Relaxed structures: amorphous Nb2Ti2O9 on 4H-SiC

The learned potential PET-MAD made the insulator by melting and quenching. DFT then relaxed each cell, the stacks only partly.

A periodic stack with two interfaces, and hydrogen caps where the channel is cut (C120H24Nb14O75Si120Ti14), relaxed in r2SCAN:
367
Lattice="9.2284 5.328 0 -9.2284 5.328 0 0 0 45.5568" pbc="T T T"
Si -4.653 2.696 0.009
Si 1.523 2.667 0.039
Si -6.156 5.335 0.011
Si -3.105 5.326 0.011
Si -4.61 7.988 0.044
C -0.037 1.784 0.584
C 3.065 1.778 0.634
C -1.553 4.442 0.588
C 4.604 4.445 0.59
C 7.675 4.444 0.628
C -7.716 4.461 0.589
C -3.055 7.109 0.605
C 0.007 7.092 0.608
C 3.056 7.099 0.588
C 6.116 7.12 0.626
C 1.529 4.436 0.665
C -4.633 4.455 0.669
Si -3.083 1.78 2.509
Si -0.01 1.775 2.501
Si 3.074 1.774 2.521
Si -7.696 4.444 2.499
Si -4.617 4.442 2.528
Si -1.54 4.438 2.501
Si 1.538 4.441 2.526
Si 4.612 4.442 2.502
Si 7.689 4.44 2.507
Si -3.068 7.104 2.508
Si 0.004 7.099 2.505
Si 3.072 7.1 2.498
C -1.538 0.888 3.142
C 1.538 0.888 3.142
C -6.152 3.552 3.142
C -3.076 3.552 3.142
C 0 3.552 3.142
C 3.076 3.552 3.142
C 6.152 3.552 3.142
C -4.614 6.216 3.142
C -1.538 6.216 3.142
C 1.538 6.216 3.142
C 4.614 6.216 3.142
C 0 8.88 3.142
Si -1.538 0.888 5.036
Si 1.538 0.888 5.036
Si -6.152 3.552 5.036
Si -3.076 3.552 5.036
Si 0 3.552 5.036
Si 3.076 3.552 5.036
Si 6.152 3.552 5.036
Si -4.614 6.216 5.036
Si -1.538 6.216 5.036
Si 1.538 6.216 5.036
Si 4.614 6.216 5.036
Si 0 8.88 5.036
C -3.076 1.776 5.666
C 0 1.776 5.666
C 3.076 1.776 5.666
C -7.69 4.44 5.666
C -4.614 4.44 5.666
C -1.538 4.44 5.666
C 1.538 4.44 5.666
C 4.614 4.44 5.666
C 7.69 4.44 5.666
C -3.076 7.104 5.666
C 0 7.104 5.666
C 3.076 7.104 5.666
Si -3.076 1.776 7.554
Si 0 1.776 7.554
Si 3.076 1.776 7.554
Si -7.69 4.44 7.554
Si -4.614 4.44 7.554
Si -1.538 4.44 7.554
Si 1.538 4.44 7.554
Si 4.614 4.44 7.554
Si 7.69 4.44 7.554
Si -3.076 7.104 7.554
Si 0 7.104 7.554
Si 3.076 7.104 7.554
C 0 0 8.178
C -4.614 2.664 8.178
C -1.538 2.664 8.178
C 1.538 2.664 8.178
C 4.614 2.664 8.178
C -6.152 5.328 8.178
C -3.076 5.328 8.178
C 0 5.328 8.178
C 3.076 5.328 8.178
C 6.152 5.328 8.178
C -1.538 7.992 8.178
C 1.538 7.992 8.178
Si 0 0 10.071
Si -4.614 2.664 10.071
Si -1.538 2.664 10.071
Si 1.538 2.664 10.071
Si 4.614 2.664 10.071
Si -6.152 5.328 10.071
Si -3.076 5.328 10.071
Si 0 5.328 10.071
Si 3.076 5.328 10.071
Si 6.152 5.328 10.071
Si -1.538 7.992 10.071
Si 1.538 7.992 10.071
C -3.076 1.776 10.702
C 0 1.776 10.702
C 3.076 1.776 10.702
C -7.69 4.44 10.702
C -4.614 4.44 10.702
C -1.538 4.44 10.702
C 1.538 4.44 10.702
C 4.614 4.44 10.702
C 7.69 4.44 10.702
C -3.076 7.104 10.702
C 0 7.104 10.702
C 3.076 7.104 10.702
H -3.076 1.776 11.772
H 0 1.776 11.772
H 3.076 1.776 11.772
H -7.69 4.44 11.772
H -4.614 4.44 11.772
H -1.538 4.44 11.772
H 1.538 4.44 11.772
H 4.614 4.44 11.772
H 7.69 4.44 11.772
H -3.076 7.104 11.772
H 0 7.104 11.772
H 3.076 7.104 11.772
H -3.076 1.776 15.632
H 0 1.776 15.632
H 3.076 1.776 15.632
H -7.69 4.44 15.632
H -4.614 4.44 15.632
H -1.538 4.44 15.632
H 1.538 4.44 15.632
H 4.614 4.44 15.632
H 7.69 4.44 15.632
H -3.076 7.104 15.632
H 0 7.104 15.632
H 3.076 7.104 15.632
C -3.076 1.776 16.702
C 0 1.776 16.702
C 3.076 1.776 16.702
C -7.69 4.44 16.702
C -4.614 4.44 16.702
C -1.538 4.44 16.702
C 1.538 4.44 16.702
C 4.614 4.44 16.702
C 7.69 4.44 16.702
C -3.076 7.104 16.702
C 0 7.104 16.702
C 3.076 7.104 16.702
Si 0 0 17.333
Si -4.614 2.664 17.333
Si -1.538 2.664 17.333
Si 1.538 2.664 17.333
Si 4.614 2.664 17.333
Si -6.152 5.328 17.333
Si -3.076 5.328 17.333
Si 0 5.328 17.333
Si 3.076 5.328 17.333
Si 6.152 5.328 17.333
Si -1.538 7.992 17.333
Si 1.538 7.992 17.333
C 0 0 19.227
C -4.614 2.664 19.227
C -1.538 2.664 19.227
C 1.538 2.664 19.227
C 4.614 2.664 19.227
C -6.152 5.328 19.227
C -3.076 5.328 19.227
C 0 5.328 19.227
C 3.076 5.328 19.227
C 6.152 5.328 19.227
C -1.538 7.992 19.227
C 1.538 7.992 19.227
Si -3.076 1.776 19.85
Si 0 1.776 19.85
Si 3.076 1.776 19.85
Si -7.69 4.44 19.85
Si -4.614 4.44 19.85
Si -1.538 4.44 19.85
Si 1.538 4.44 19.85
Si 4.614 4.44 19.85
Si 7.69 4.44 19.85
Si -3.076 7.104 19.85
Si 0 7.104 19.85
Si 3.076 7.104 19.85
C -3.076 1.776 21.738
C 0 1.776 21.738
C 3.076 1.776 21.738
C -7.69 4.44 21.738
C -4.614 4.44 21.738
C -1.538 4.44 21.738
C 1.538 4.44 21.738
C 4.614 4.44 21.738
C 7.69 4.44 21.738
C -3.076 7.104 21.738
C 0 7.104 21.738
C 3.076 7.104 21.738
Si -1.538 0.888 22.369
Si 1.538 0.888 22.369
Si -6.152 3.552 22.369
Si -3.076 3.552 22.369
Si 0 3.552 22.369
Si 3.076 3.552 22.369
Si 6.152 3.552 22.369
Si -4.614 6.216 22.369
Si -1.538 6.216 22.369
Si 1.538 6.216 22.369
Si 4.614 6.216 22.369
Si 0 8.88 22.369
C -1.538 0.888 24.262
C 1.538 0.888 24.262
C -6.152 3.552 24.262
C -3.076 3.552 24.262
C 0 3.552 24.262
C 3.076 3.552 24.262
C 6.152 3.552 24.262
C -4.614 6.216 24.262
C -1.538 6.216 24.262
C 1.538 6.216 24.262
C 4.614 6.216 24.262
C 0 8.88 24.262
Si -3.074 1.775 24.892
Si -0.009 1.779 24.898
Si -4.611 4.431 24.889
Si -1.526 4.446 24.926
Si 1.544 4.439 24.879
Si 4.612 4.438 24.881
Si -6.141 7.107 24.869
Si -3.073 7.093 24.896
Si 0.001 7.098 24.908
Si 3.068 7.107 24.917
Si -1.533 9.767 24.896
Si 1.536 9.762 24.887
C 1.575 4.428 26.75
C 4.62 4.433 26.748
C -6.114 7.1 26.745
C -0.008 1.787 26.81
C -7.689 4.439 26.776
C -4.607 4.41 26.785
C -1.494 4.456 26.841
C -3.068 7.071 26.794
C 0.005 7.093 26.806
C 3.05 7.11 26.843
C 6.164 7.093 26.767
C -1.521 9.757 26.812
Si 1.575 2.669 27.311
Si -6.134 5.321 27.311
Si 0.013 0.009 27.401
Si -3.07 5.287 27.446
Si 3.092 5.31 27.406
Si 6.148 5.314 27.382
Si -4.58 7.997 27.401
Si -1.538 7.959 27.38
Si 4.624 7.955 27.412
Si -1.561 2.684 27.457
Si 0.1 5.321 27.496
Si 1.494 8.012 27.488
O 1.713 2.588 28.958
O 6.044 5.23 29.006
O -6.244 5.412 28.977
O -4.421 8.03 29.032
O -1.743 2.773 29.088
O -3.184 5.061 29.069
O 3.186 5.322 29.053
O -9.066 5.412 29.088
O 0.51 5.385 29.065
O 4.738 7.837 29.056
O -1.599 7.955 29.055
O 1.221 8.149 29.123
Nb 1.655 0.968 29.909
Ti -3.044 3.576 30.162
Ti 4.693 6.131 30.181
Ti -0.205 8.148 30.349
Ti -3.18 8.575 30.287
Ti 1.773 5.128 30.581
O 0.441 3.658 30.913
O 3.168 6.698 31.116
O 2.868 3.789 31.162
O 5.937 7.08 31.186
O -1.377 9.419 31.177
O 5.323 4.659 31.313
O -0.223 6.69 31.289
O -3.093 7.163 31.364
O -4.877 4.068 31.478
O -2.086 4.279 31.569
O -7.017 5.955 31.574
Ti 6.952 5.61 32.046
O -0.935 1.534 32.211
Nb -0.384 3.329 32.443
Ti 3.409 8.058 32.493
O 1.687 5.354 32.618
Ti -2.036 6.091 32.585
Nb -5.222 5.594 32.754
O 1.581 8.028 32.826
Ti 2.753 3.609 33.011
O -5.502 7.416 33.202
O 1.152 2.915 33.496
O -0.687 4.955 33.526
O -3.477 5.598 33.518
O -1.126 7.343 33.645
O 6.46 5.466 33.746
Nb 0.627 6.615 33.684
O 4.389 7.164 33.699
O -5.998 4.401 33.789
O 3.74 4.497 34.423
Nb 4.911 5.758 34.918
O 1.297 6.526 35.407
O 3.918 6.699 36.291
O 6.033 5.031 36.422
Nb 2.279 6.439 37.216
O 1.807 4.718 37.543
O 1.109 7.717 37.967
Nb 6.734 4.792 38.121
O -1.205 0.834 38.266
O -1.249 8.747 38.312
O -0.409 3.281 38.924
O 5.405 3.51 38.921
O 3.399 6.458 38.942
O 2.622 2.751 39.119
O -1.827 6.116 39.082
O -3.119 3.439 39.303
O -4.68 6.046 39.251
Nb -0.325 7.319 39.261
Nb 1.164 3.992 39.397
Ti -1.725 2.035 39.593
O 0.761 5.83 39.635
O 6.021 6.009 39.568
Nb 4.261 2.469 39.947
Nb -3.14 5.134 39.996
Nb 4.3 6.239 40.535
O 4.023 4.513 40.953
O -0.288 7.843 41.031
O -0.948 1.713 41.137
O 1.244 3.953 41.296
O -3.526 6.892 41.334
O -2.164 4.482 41.546
O 3.197 1.906 41.629
O 3.144 7.375 41.589
O -4.718 4.5 41.834
O 7.671 4.638 41.808
O 5.835 7.216 41.864
O 1.506 9.622 41.893
Ti 7.326 6.255 42.64
Ti 2.946 8.82 42.643
Nb -0.184 9.004 42.6
Nb -4.8 6.451 42.702
Ti -3.165 3.622 42.764
Ti 1.503 4.309 43.063
O -1.786 2.648 43.858
O -4.747 2.886 43.937
O 0.126 5.185 43.903
O 2.91 5.19 43.888
O -6.063 5.332 43.911
O -3.22 5.253 43.923
O 9.024 5.358 43.859
O 6.228 5.458 43.931
O -1.279 8.081 43.913
O 1.516 8.146 43.89
O 1.512 2.74 43.953
O -4.59 7.825 43.969
Si -1.592 2.668 45.531
Si 0.006 5.311 45.545
Si 3.05 5.31 45.525
Si 6.141 5.345 45.544
Si 9.182 5.343 45.516
Si -1.507 8.004 45.541
Si 1.524 8.003 45.54

A periodic stack with two interfaces, and hydrogen caps where the channel is cut (C120H24Nb14O75Si120Ti14), relaxed in r2SCAN:
367
Lattice="9.2284 5.328 0 -9.2284 5.328 0 0 0 55.3343" pbc="T T T"
Si -6.153 5.294 0.012
Si -3.072 5.317 -0.004
Si -1.533 8.016 0.011
Si 1.541 7.973 0.033
Si -0.014 10.642 0.005
Si 0.012 5.339 0.053
Si 3.062 5.326 0.064
Si 4.596 7.983 0.059
C -3.067 1.788 0.598
C -0.002 1.767 0.62
C 3.068 1.772 0.553
C -4.602 4.445 0.645
C -1.535 4.45 0.621
C 4.624 4.44 0.572
C -3.084 7.106 0.565
C -0.006 7.115 0.634
C 1.533 9.754 0.62
C 1.537 4.434 0.673
C 3.066 7.093 0.681
C -1.537 9.766 0.681
Si -3.07 1.777 2.503
Si -0.001 1.773 2.506
Si 3.075 1.775 2.486
Si -4.61 4.442 2.521
Si -1.539 4.44 2.513
Si 1.537 4.436 2.533
Si 4.618 4.437 2.494
Si 7.691 4.44 2.53
Si -3.08 7.105 2.491
Si 0 7.108 2.522
Si 3.072 7.101 2.54
Si 1.535 9.763 2.514
C -1.538 0.888 3.142
C 1.538 0.888 3.142
C -6.152 3.552 3.142
C -3.076 3.552 3.142
C 0 3.552 3.142
C 3.076 3.552 3.142
C 6.152 3.552 3.142
C -4.614 6.216 3.142
C -1.538 6.216 3.142
C 1.538 6.216 3.142
C 4.614 6.216 3.142
C 0 8.88 3.142
Si -1.538 0.888 5.036
Si 1.538 0.888 5.036
Si -6.152 3.552 5.036
Si -3.076 3.552 5.036
Si 0 3.552 5.036
Si 3.076 3.552 5.036
Si 6.152 3.552 5.036
Si -4.614 6.216 5.036
Si -1.538 6.216 5.036
Si 1.538 6.216 5.036
Si 4.614 6.216 5.036
Si 0 8.88 5.036
C -3.076 1.776 5.666
C 0 1.776 5.666
C 3.076 1.776 5.666
C -7.69 4.44 5.666
C -4.614 4.44 5.666
C -1.538 4.44 5.666
C 1.538 4.44 5.666
C 4.614 4.44 5.666
C 7.69 4.44 5.666
C -3.076 7.104 5.666
C 0 7.104 5.666
C 3.076 7.104 5.666
Si -3.076 1.776 7.554
Si 0 1.776 7.554
Si 3.076 1.776 7.554
Si -7.69 4.44 7.554
Si -4.614 4.44 7.554
Si -1.538 4.44 7.554
Si 1.538 4.44 7.554
Si 4.614 4.44 7.554
Si 7.69 4.44 7.554
Si -3.076 7.104 7.554
Si 0 7.104 7.554
Si 3.076 7.104 7.554
C 0 0 8.178
C -4.614 2.664 8.178
C -1.538 2.664 8.178
C 1.538 2.664 8.178
C 4.614 2.664 8.178
C -6.152 5.328 8.178
C -3.076 5.328 8.178
C 0 5.328 8.178
C 3.076 5.328 8.178
C 6.152 5.328 8.178
C -1.538 7.992 8.178
C 1.538 7.992 8.178
Si 0 0 10.071
Si -4.614 2.664 10.071
Si -1.538 2.664 10.071
Si 1.538 2.664 10.071
Si 4.614 2.664 10.071
Si -6.152 5.328 10.071
Si -3.076 5.328 10.071
Si 0 5.328 10.071
Si 3.076 5.328 10.071
Si 6.152 5.328 10.071
Si -1.538 7.992 10.071
Si 1.538 7.992 10.071
C -3.076 1.776 10.702
C 0 1.776 10.702
C 3.076 1.776 10.702
C -7.69 4.44 10.702
C -4.614 4.44 10.702
C -1.538 4.44 10.702
C 1.538 4.44 10.702
C 4.614 4.44 10.702
C 7.69 4.44 10.702
C -3.076 7.104 10.702
C 0 7.104 10.702
C 3.076 7.104 10.702
H -3.076 1.776 11.772
H 0 1.776 11.772
H 3.076 1.776 11.772
H -7.69 4.44 11.772
H -4.614 4.44 11.772
H -1.538 4.44 11.772
H 1.538 4.44 11.772
H 4.614 4.44 11.772
H 7.69 4.44 11.772
H -3.076 7.104 11.772
H 0 7.104 11.772
H 3.076 7.104 11.772
H -3.076 1.776 15.632
H 0 1.776 15.632
H 3.076 1.776 15.632
H -7.69 4.44 15.632
H -4.614 4.44 15.632
H -1.538 4.44 15.632
H 1.538 4.44 15.632
H 4.614 4.44 15.632
H 7.69 4.44 15.632
H -3.076 7.104 15.632
H 0 7.104 15.632
H 3.076 7.104 15.632
C -3.076 1.776 16.702
C 0 1.776 16.702
C 3.076 1.776 16.702
C -7.69 4.44 16.702
C -4.614 4.44 16.702
C -1.538 4.44 16.702
C 1.538 4.44 16.702
C 4.614 4.44 16.702
C 7.69 4.44 16.702
C -3.076 7.104 16.702
C 0 7.104 16.702
C 3.076 7.104 16.702
Si 0 0 17.333
Si -4.614 2.664 17.333
Si -1.538 2.664 17.333
Si 1.538 2.664 17.333
Si 4.614 2.664 17.333
Si -6.152 5.328 17.333
Si -3.076 5.328 17.333
Si 0 5.328 17.333
Si 3.076 5.328 17.333
Si 6.152 5.328 17.333
Si -1.538 7.992 17.333
Si 1.538 7.992 17.333
C 0 0 19.227
C -4.614 2.664 19.227
C -1.538 2.664 19.227
C 1.538 2.664 19.227
C 4.614 2.664 19.227
C -6.152 5.328 19.227
C -3.076 5.328 19.227
C 0 5.328 19.227
C 3.076 5.328 19.227
C 6.152 5.328 19.227
C -1.538 7.992 19.227
C 1.538 7.992 19.227
Si -3.076 1.776 19.85
Si 0 1.776 19.85
Si 3.076 1.776 19.85
Si -7.69 4.44 19.85
Si -4.614 4.44 19.85
Si -1.538 4.44 19.85
Si 1.538 4.44 19.85
Si 4.614 4.44 19.85
Si 7.69 4.44 19.85
Si -3.076 7.104 19.85
Si 0 7.104 19.85
Si 3.076 7.104 19.85
C -3.076 1.776 21.738
C 0 1.776 21.738
C 3.076 1.776 21.738
C -7.69 4.44 21.738
C -4.614 4.44 21.738
C -1.538 4.44 21.738
C 1.538 4.44 21.738
C 4.614 4.44 21.738
C 7.69 4.44 21.738
C -3.076 7.104 21.738
C 0 7.104 21.738
C 3.076 7.104 21.738
Si -1.538 0.888 22.369
Si 1.538 0.888 22.369
Si -6.152 3.552 22.369
Si -3.076 3.552 22.369
Si 0 3.552 22.369
Si 3.076 3.552 22.369
Si 6.152 3.552 22.369
Si -4.614 6.216 22.369
Si -1.538 6.216 22.369
Si 1.538 6.216 22.369
Si 4.614 6.216 22.369
Si 0 8.88 22.369
C -1.538 0.888 24.262
C 1.538 0.888 24.262
C -6.152 3.552 24.262
C -3.076 3.552 24.262
C 0 3.552 24.262
C 3.076 3.552 24.262
C 6.152 3.552 24.262
C -4.614 6.216 24.262
C -1.538 6.216 24.262
C 1.538 6.216 24.262
C 4.614 6.216 24.262
C 0 8.88 24.262
Si -3.075 1.78 24.905
Si 0.003 1.774 24.874
Si -7.684 4.436 24.901
Si -4.616 4.442 24.895
Si -1.543 4.437 24.899
Si 1.542 4.439 24.897
Si 4.611 4.439 24.897
Si -6.15 7.101 24.887
Si -3.079 7.102 24.886
Si 0 7.102 24.878
Si 3.074 7.109 24.884
Si -1.54 9.763 24.888
C 0.009 1.764 26.745
C -3.071 1.786 26.823
C -4.616 4.446 26.774
C -1.548 4.434 26.806
C 1.547 4.435 26.802
C 4.607 4.44 26.794
C -6.149 7.101 26.758
C -3.082 7.105 26.767
C -0.004 7.093 26.751
C 3.071 7.121 26.754
C -1.543 9.755 26.791
C 1.547 9.755 26.811
Si 0.007 10.641 27.341
Si 1.551 2.643 27.375
Si -4.634 2.682 27.394
Si -1.501 2.658 27.415
Si -3.096 5.338 27.415
Si -0.001 5.315 27.374
Si 6.143 5.325 27.397
Si 3.082 5.364 27.407
Si -4.623 7.981 27.397
Si -1.541 7.964 27.372
Si 1.522 7.968 27.408
Si -6.142 5.34 27.454
O -0.006 0.02 29.01
O 1.542 2.511 29.018
O -4.753 2.755 29.043
O 6.143 5.327 29.033
O -0.019 5.358 29.023
O 3.104 5.578 29.02
O -1.518 7.812 29.025
O -4.631 7.906 29.038
O -1.262 2.578 29.052
O -6.067 5.421 29.07
O -3.19 5.411 29.054
O 1.425 7.804 29.055
Ti -0.025 6.774 30.096
Nb -0.218 1.423 30.195
Ti -2.978 7.222 30.345
Nb 3.018 2.018 30.4
Nb -4.477 4.373 30.411
Nb 3.059 6.963 30.415
Ti 6.038 5.258 30.812
O -4.577 6.304 31.105
O 1.331 1.375 31.243
O 1.432 6.51 31.221
O -1.514 6.58 31.164
O 3.279 8.694 31.168
O -3.097 8.834 31.19
O 3.198 3.447 31.301
O -3.179 3.775 31.343
O 7.662 6.088 31.279
O 4.525 6.153 31.305
O 1.465 6.62 44.053
O -2.159 2.033 44.157
O -4.876 2.984 44.592
O 4.375 5.904 45.051
Ti 2.824 7.268 45.055
Nb -3.361 2.182 45.353
O 0.6 3.893 45.379
Ti 0.615 5.721 45.431
O 3.42 3.103 45.509
O -2.885 8.796 45.906
O 2.165 8.829 45.897
O -0.954 6.561 45.966
Ti 1.714 2.69 46.148
Nb 4.721 4.32 46.068
O 1.224 0.89 46.191
O 2.028 6.208 46.404
O -2.766 3.46 46.736
O 6.155 6.031 46.799
Ti -1.7 7.77 47.015
Nb -7.649 4.661 47.184
O -0.294 9.047 47.242
O -3.517 6.83 47.636
O 1.912 3.144 47.824
O 4.29 4.567 47.861
O -5.96 5.348 47.925
Ti -2.308 3.693 48.444
Nb 5.99 5.824 48.641
O -0.743 4.582 48.669
O 1.739 8.426 48.716
O -1.103 7.219 48.764
Nb -4.639 6.289 48.949
O 7.096 4.399 49.002
O -8.624 5.336 48.95
O -2.176 1.977 49.079
O 1.998 5.401 49.246
Ti 2.965 3.709 49.279
O 4.371 6.755 49.286
O -3.476 4.78 49.394
O 4.674 2.873 49.54
Nb -0.206 8.84 49.452
Ti 2.598 7.027 49.65
O 2.564 1.768 49.849
Nb -0.499 5.693 50.215
Ti -7.955 6.041 50.541
O 0.557 7.3 50.574
O -1.909 6.487 51.13
O -0.488 9.72 51.097
O 3.247 4.047 51.171
O -1.527 4.076 51.245
O -4.427 6.363 51.173
O -7.014 4.639 51.276
O 0.221 1.931 51.39
O -4.432 3.732 51.544
O 0.794 4.867 51.486
O 6.161 3.93 51.589
O 2.819 7.117 51.561
Nb 4.668 2.965 51.688
Nb -3.085 5.012 51.804
Ti -0.01 3.279 52.546
Nb -6.044 3.545 52.53
Ti 1.643 6.072 52.718
Ti -1.504 9.715 52.768
O 4.55 2.68 53.598
O -1.381 2.804 53.684
O 1.361 2.821 53.691
O -6.155 5.056 53.724
O -3.06 5.273 53.658
O 6.407 5.32 53.71
O 2.899 5.365 53.748
O 1.62 7.843 53.686
O -1.489 8.152 53.701
O -0.117 10.538 53.712
O 0.135 5.386 53.751
O 4.394 8.014 53.794
Si 4.602 2.666 55.247
Si -1.519 2.676 55.315
Si 1.511 2.679 55.32
Si 6.192 5.338 55.322
